Relaxed surfaces of Y2Cu2Ag (P4/mbm)

Miller indices refer to the conventional cell with roughly a = 7.5 Å, c = 3.6 Å. A slab's termination, or an adsorbate's site, needn't be the most stable one. Unless it was free, the lattice is the bulk crystal's, which may come from another functional.

A (201) slab (8 Ag, 16 Cu and 16 Y atoms), relaxed in r2SCAN+rVV10:
40
Lattice="7.3635 0 0 0 10.4312 0 0 0 24.3549" pbc="T T F"
Cu 4.671 3.169 7.77
Cu 6.375 8.384 7.77
Y 4.892 0.328 8.017
Y 6.154 5.544 8.017
Ag 7.32 2.609 8.543
Ag 3.725 7.825 8.543
Cu 2.734 2.06 8.71
Y 2.371 4.851 8.681
Cu 0.947 7.276 8.71
Y 1.311 10.066 8.681
Cu 6.465 0.594 10.255
Cu 4.58 5.81 10.255
Y 4.945 2.977 10.493
Y 6.1 8.193 10.493
Ag 7.356 5.129 10.812
Ag 3.69 10.344 10.812
Y 1.376 2.236 11.249
Y 2.306 7.452 11.249
Cu 2.801 4.646 11.49
Cu 0.881 9.861 11.49
Cu 6.483 3.222 12.865
Cu 4.563 8.438 12.865
Y 5.987 0.416 13.106
Y 5.058 5.631 13.106
Ag 3.674 2.739 13.543
Ag 0.008 7.954 13.543
Y 1.263 4.89 13.861
Y 2.418 10.106 13.861
Cu 0.898 2.058 14.1
Cu 2.784 7.273 14.1
Cu 4.629 0.592 15.645
Cu 6.416 5.808 15.645
Y 6.052 3.017 15.673
Y 4.993 8.233 15.673
Ag 0.043 0.043 15.812
Ag 3.638 5.259 15.812
Y 2.472 2.324 16.338
Y 1.21 7.539 16.338
Cu 0.989 4.699 16.585
Cu 2.693 9.914 16.585

A (001) slab (6 Ag, 12 Cu and 12 Y atoms), relaxed in r2SCAN+rVV10 with the first 10 atoms held:
30
Lattice="7.3635 0 0 0 7.3635 0 0 0 24.5356" pbc="T T F"
Y 2.367 1.315 11.344
Y 6.049 2.367 11.344
Y 1.315 4.997 11.344
Y 4.997 6.049 11.344
Ag 0 0 13.191
Cu 4.551 0.869 13.191
Cu 0.869 2.812 13.191
Ag 3.682 3.682 13.191
Cu 6.494 4.551 13.191
Cu 2.812 6.494 13.191
Y 2.383 1.299 7.737
Y 6.064 2.383 7.737
Y 1.299 4.981 7.737
Y 4.981 6.064 7.737
Cu 4.567 0.885 9.443
Cu 0.885 2.797 9.443
Cu 6.478 4.567 9.443
Cu 2.797 6.478 9.443
Ag 0 0 9.456
Ag 3.682 3.682 9.456
Y 2.392 1.289 15.047
Y 6.074 2.392 15.047
Y 1.289 4.971 15.047
Y 4.971 6.074 15.047
Ag 0 0 16.622
Ag 3.682 3.682 16.622
Cu 4.561 0.879 16.902
Cu 0.879 2.803 16.902
Cu 6.485 4.561 16.902
Cu 2.803 6.485 16.902

A (110) slab (6 Ag, 12 Cu and 12 Y atoms), relaxed in r2SCAN+rVV10 with the first 13 atoms held:
30
Lattice="3.6942 0 0 0 10.4135 0 0 0 30.1763" pbc="T T F"
Y 1.847 7.81 12.113
Ag 0 0 12.857
Ag 0 5.207 12.857
Y 1.847 2.603 13.601
Cu 0 7.81 14.231
Cu 0 1.374 15.46
Cu 0 3.833 15.46
Y 1.847 5.951 15.46
Y 1.847 9.67 15.46
Cu 0 7.81 16.69
Y 1.847 2.603 17.32
Ag 0 0 18.064
Ag 0 5.207 18.064
Ag 0 0.042 8.006
Ag 0 5.164 8.006
Y 1.847 7.81 8.44
Cu 0 2.603 8.903
Y 1.847 0.771 10.345
Y 1.847 4.435 10.345
Cu 0 6.59 10.255
Cu 0 9.031 10.255
Cu 0 2.603 11.461
Y 1.847 7.81 18.837
Cu 0 2.603 19.448
Y 1.847 0.744 20.578
Y 1.847 4.462 20.578
Cu 0 6.572 20.697
Cu 0 9.048 20.697
Cu 0 2.603 21.905
Y 1.847 7.81 22.368

A (211) slab (20 Ag, 40 Cu and 40 Y atoms), relaxed in r2SCAN+rVV10:
100
Lattice="10.4312 0 0 5.2333 15.6233 0 0 0 27.5909" pbc="T T F"
Ag 15.503 15.586 8.09
Y 10.015 6.667 8.555
Cu 7.193 7.179 8.607
Y 12.577 14.44 8.563
Cu 9.77 15.068 8.613
Cu 3.126 3.234 8.714
Cu 5.749 11.031 8.729
Y 4.734 5.776 8.84
Y 7.402 13.546 8.816
Y 10.71 2.973 8.967
Y 13.344 10.766 8.999
Cu 8.339 1.512 9.139
Ag 7.786 4.378 9.137
Cu 4.577 13.121 9.054
Cu 1.937 5.294 9.157
Cu 10.937 9.366 9.217
Ag 10.41 12.16 9.153
Y 5.545 1.978 9.398
Y 8.138 9.743 9.403
Ag 2.478 0.856 10.012
Ag 5.149 8.685 10.12
Cu 7.168 0.27 10.944
Y 12.59 7.562 10.924
Cu 5.779 4.2 11.029
Cu 9.78 8.056 10.965
Cu 8.403 11.99 11.04
Y 15.206 15.348 10.968
Y 10.059 14.408 11.24
Ag 10.357 5.175 11.28
Y 7.428 6.594 11.251
Ag 12.978 12.972 11.273
Y 2.958 3.884 11.408
Y 5.572 11.704 11.411
Cu 4.575 6.26 11.588
Cu 7.214 14.063 11.582
Cu 11.033 2.361 11.66
Cu 13.658 10.176 11.674
Y 8.201 2.837 11.776
Y 10.825 10.643 11.797
Ag 5.233 1.762 12.554
Ag 7.834 9.571 12.555
Y 2.225 0.627 13.339
Y 4.846 8.439 13.349
Cu 9.824 1.151 13.469
Cu 8.455 5.04 13.507
Cu 12.447 8.953 13.46
Cu 11.074 12.849 13.523
Y 10.093 7.41 13.702
Y 12.707 15.214 13.691
Ag 2.634 6.082 13.795
Ag 5.251 13.894 13.795
Y 5.607 4.754 13.889
Y 8.226 12.574 13.9
Cu 3.253 3.212 14.131
Cu 7.245 7.124 14.084
Cu 5.876 11.014 14.122
Cu 9.859 14.939 14.068
Y 10.853 3.725 14.242
Y 13.474 11.538 14.252
Ag 7.866 2.594 15.036
Ag 10.467 10.402 15.037
Y 4.875 1.521 15.794
Y 7.499 9.328 15.815
Cu 2.042 1.988 15.917
Cu 4.667 9.804 15.931
Cu 11.125 5.904 16.003
Cu 13.719 13.725 16.009
Y 10.128 0.46 16.18
Y 12.742 8.281 16.183
Y 8.272 5.57 16.339
Ag 5.343 6.989 16.31
Ag 7.955 14.816 16.318
Y 10.874 13.379 16.351
Cu 7.297 0.175 16.551
Cu 5.92 4.108 16.626
Cu 9.921 7.964 16.562
Cu 8.532 11.894 16.647
Y 5.727 12.44 16.623
Y 3.11 4.602 16.667
Ag 10.551 3.48 17.47
Ag 13.222 11.309 17.579
Y 7.562 2.421 18.188
Y 10.154 10.186 18.193
Ag 5.29 0.004 18.438
Cu 4.763 2.799 18.374
Cu 3.331 6.87 18.434
Ag 7.914 7.786 18.454
Cu 7.36 10.652 18.452
Cu 5.925 14.667 18.537
Y 2.356 1.398 18.592
Y 4.99 9.192 18.624
Y 10.966 6.388 18.751
Y 13.531 14.242 18.775
Cu 9.951 1.133 18.862
Cu 12.574 8.93 18.877
Cu 8.506 4.985 18.984
Y 5.685 5.497 19.036
Cu 11.163 12.719 18.978
Y 8.356 13.348 19.028
Ag 5.431 12.201 19.501

A (210) slab (16 Ag, 32 Cu and 32 Y atoms), relaxed in r2SCAN+rVV10:
80
Lattice="3.6942 0 0 0 32.9305 0 0 0 28.4722" pbc="T T F"
Cu 0 24.111 7.849
Cu 0 7.562 7.897
Ag 0 31.168 8.025
Cu 0 11.707 8.066
Cu 0 28.484 8.122
Y 1.847 26.122 8.788
Y 1.847 9.544 8.9
Y 1.847 17.216 9.231
Y 1.847 0.678 9.251
Y 1.847 22.499 9.357
Y 1.847 5.991 9.453
Ag 0 19.822 9.626
Ag 0 3.336 9.698
Y 1.847 13.263 9.811
Y 1.847 29.699 10.005
Cu 0 11.108 10.388
Cu 0 15.357 10.36
Cu 0 27.525 10.373
Cu 0 31.796 10.582
Ag 0 24.677 10.953
Ag 0 8.169 11.077
Cu 0 1.189 11.335
Cu 0 17.656 11.303
Cu 0 21.869 11.378
Cu 0 5.391 11.485
Y 1.847 19.679 12.101
Y 1.847 3.195 12.152
Y 1.847 10.462 12.431
Y 1.847 26.891 12.422
Ag 0 13.155 12.467
Y 1.847 15.817 12.552
Ag 0 29.626 12.612
Y 1.847 32.362 12.709
Y 1.847 23.217 13.117
Y 1.847 6.703 13.263
Cu 0 21.105 13.766
Cu 0 4.572 13.863
Cu 0 8.717 13.896
Cu 0 25.176 13.906
Ag 0 18.095 14.191
Ag 0 1.663 14.281
Cu 0 11.042 14.576
Cu 0 15.186 14.609
Cu 0 27.513 14.566
Cu 0 31.584 14.707
Y 1.847 13.055 15.209
Y 1.847 29.472 15.355
Y 1.847 20.326 15.763
Y 1.847 3.942 15.92
Ag 0 23.063 15.86
Ag 0 6.603 16.005
Y 1.847 9.296 16.041
Y 1.847 25.798 16.05
Y 1.847 16.563 16.321
Y 1.847 0.08 16.372
Cu 0 14.367 16.987
Cu 0 18.57 17.137
Cu 0 30.82 17.094
Cu 0 2.103 17.169
Ag 0 11.589 17.395
Ag 0 28.011 17.519
Cu 0 20.892 17.89
Cu 0 4.401 18.112
Cu 0 8.65 18.085
Cu 0 25.163 18.099
Y 1.847 22.989 18.467
Y 1.847 6.495 18.661
Ag 0 16.422 18.774
Ag 0 32.867 18.846
Y 1.847 13.767 19.02
Y 1.847 30.19 19.115
Y 1.847 2.542 19.241
Y 1.847 19.08 19.221
Y 1.847 10.214 19.572
Y 1.847 26.567 19.684
Cu 0 8.051 20.406
Ag 0 21.521 20.447
Cu 0 24.205 20.351
Cu 0 12.197 20.575
Cu 0 28.578 20.623

A (310) slab (10 Ag, 20 Cu and 20 Y atoms), relaxed in r2SCAN+rVV10:
50
Lattice="3.6942 0 0 0 23.2854 0 0 0 25.843" pbc="T T F"
Cu 0 20.785 7.474
Y 1.847 13.604 7.875
Cu 0 7.239 8.047
Y 1.847 9.59 8.157
Cu 0 1.869 8.317
Ag 0 4.587 8.571
Ag 0 16.22 8.593
Y 1.847 22.674 8.625
Y 1.847 18.977 8.735
Cu 0 11.61 8.774
Cu 0 13.836 9.956
Y 1.847 6.664 10.142
Y 1.847 2.758 10.335
Cu 0 0.554 10.383
Cu 0 18.032 10.609
Ag 0 20.92 10.589
Ag 0 9.313 10.693
Y 1.847 11.904 11.023
Y 1.847 15.75 10.998
Cu 0 4.692 11.296
Cu 0 6.921 12.31
Y 1.847 22.933 12.349
Y 1.847 19.145 12.523
Cu 0 16.915 12.843
Ag 0 2.329 12.922
Ag 0 13.971 12.922
Cu 0 11.028 13
Y 1.847 8.797 13.32
Y 1.847 5.01 13.494
Cu 0 21.021 13.533
Cu 0 23.25 14.547
Y 1.847 12.193 14.845
Y 1.847 16.039 14.82
Ag 0 18.629 15.15
Cu 0 9.911 15.234
Ag 0 7.023 15.255
Y 1.847 1.9 15.508
Cu 0 4.103 15.46
Y 1.847 21.278 15.701
Cu 0 14.107 15.887
Y 1.847 8.966 17.108
Cu 0 16.333 17.069
Y 1.847 5.268 17.218
Ag 0 0.07 17.272
Ag 0 11.722 17.25
Cu 0 2.788 17.526
Y 1.847 18.352 17.686
Cu 0 20.704 17.796
Y 1.847 14.339 17.968
Cu 0 7.158 18.369

A (221) slab (10 Ag, 20 Cu and 20 Y atoms), relaxed in r2SCAN+rVV10:
50
Lattice="10.4312 0 0 5.2333 9.0235 0 0 0 26.0584" pbc="T T F"
Y 7.552 5.256 8.022
Y 5.585 0.183 8.39
Cu 5.72 8.61 8.698
Cu 8.531 0.435 8.829
Cu 7.267 2.534 8.754
Ag 2.59 1.502 9.096
Ag 10.377 6.001 9.06
Y 10.11 2.716 9.153
Cu 5.791 6.397 9.734
Cu 12.434 4.14 9.801
Y 13.46 6.872 9.801
Y 4.918 3.66 9.899
Y 8.14 7.769 10.417
Cu 4.604 1.052 10.867
Ag 7.926 4.51 10.904
Cu 11.079 7.959 10.878
Ag 10.378 0.041 11.142
Y 7.419 1.296 11.336
Cu 3.222 4.911 11.828
Y 10.815 5.332 11.937
Y 2.25 2.202 12.02
Cu 9.847 2.628 11.97
Y 5.615 6.156 12.555
Ag 5.198 2.994 13.029
Cu 8.446 6.446 13.013
Ag 13.03 7.506 13.029
Cu 7.183 8.566 13.046
Y 10.014 8.856 13.503
Y 8.146 3.787 14.038
Y 10.012 0.657 14.121
Cu 10.98 3.36 14.089
Cu 7.174 1.077 14.231
Y 2.976 4.693 14.722
Ag 10.449 5.947 14.916
Ag 2.47 1.478 15.155
Cu 5.792 4.937 15.191
Cu 4.55 7.053 15.181
Y 7.489 7.243 15.641
Y 5.478 2.329 16.159
Cu 8.393 1.849 16.257
Y 12.6 8.14 16.258
Cu 9.838 8.615 16.325
Y 10.717 3.272 16.906
Ag 7.806 4.486 16.962
Ag 5.252 9.011 16.998
Cu 12.296 5.553 17.23
Cu 3.129 3.455 17.305
Cu 9.91 6.402 17.36
Y 4.811 5.806 17.668
Y 2.844 0.732 18.037
